Relaxed structures: Pm-3m SrMg(110) on F-43m ZnTe(110)

1 cell of SrMg(110) on 1 of ZnTe(110), with [001] along [1-10]; the film is strained by +3.0% and +3.0% in the plane and −1.7% along its normal. The learned potential PET-MAD placed the film on the substrate, for up to three pairs of terminations. DFT then relaxed up to 6 Å on each side of the interface, with the rest of the substrate held and the rest of the film rigid, and the same atoms of each slab alone.

The strained slab of Pm-3m SrMg(110) alone (4 Mg and 4 Sr atoms), relaxed in r2SCAN+rVV10:
8
Lattice="4.303 0 0 0 6.0853 0 0 0 22.4" pbc="T T F"
Sr 0.007 3.503 6.821
Mg 2.16 0.462 7.004
Mg 2.162 3.505 9.662
Sr 0.011 0.464 9.79
Sr 0 3.513 12.648
Mg 2.153 0.47 12.725
Mg 2.15 3.506 15.428
Sr 4.302 0.463 15.579
